Y2Ga2Ti2N (I4/mmm)

Y2Ga2Ti2N was derived from Y2Sc2Ge2N (I4/mmm; itself a constructed crystal) by replacing Sc by Ga, then replacing Ge by Ti.

Method
We optimised the atoms and lattice with plane-wave r2SCAN in VASP, keeping the symmetry. For comparison we relaxed it with PBEsol (VASP) and the machine-learned potential PET-MAD-S 1.6.

Computing times, on virtual CPUs of a shared Intel Xeon server
Method | k-points | One run
r2SCAN (VASP) | 9×9×9 | 5.5 min on 2 CPUs
PBEsol (VASP) | 9×9×9 | 2.4 min on 2 CPUs
PET-MAD-S 1.6 | n/a | 1 s on 1 CPU
One run is the wall time to compute the 7-atom cell from scratch, at fixed geometry with those k-points, plus any analysis of its bands, orbitals and charges, which differs between methods.

The cell's proportions changed by 26% as it relaxed. A machine-learned potential finds that this structure, once disturbed, distorts and gains at least 515 meV per atom. The density of states is a broadened average over interpolated bands, and can be 20% or more from the value at the Fermi level itself.

Structure
data_Y2Ga2Ti2N
_symmetry_space_group_name_H-M 'I4/mmm'
_symmetry_Int_Tables_number 139
_cell_length_a 4.871
_cell_length_b 4.871
_cell_length_c 13.074
_cell_angle_alpha 90
_cell_angle_beta 90
_cell_angle_gamma 90
loop_
_atom_site_label
_atom_site_fract_x
_atom_site_fract_y
_atom_site_fract_z
N1 0 0 0
Ga1 0 0.5 0
Ti1 0 0 0.4175
Y1 0 0 0.1644

Properties
Property | r2SCAN | PBEsol | PET-MAD-S 1.6
Formation energy (eV/atom) | 0.026 | 0.023 | 0.040
Volume per atom (Å³) | 22.16 | 21.27 | 22.54
Bulk modulus (GPa) | n/a | n/a | 58
Density of states at E_F (states/eV per atom) | 0.80 | 0.95 | n/a

It has no band gap in r2SCAN, and the states at the Fermi level are mainly Ti d and Y d.

Stability
At 0 K, PET-MAD-S 1.6 finds it unstable, with imaginary vibration at the zone centre (down to 258i cm⁻¹). In r2SCAN it is unstable against its elements.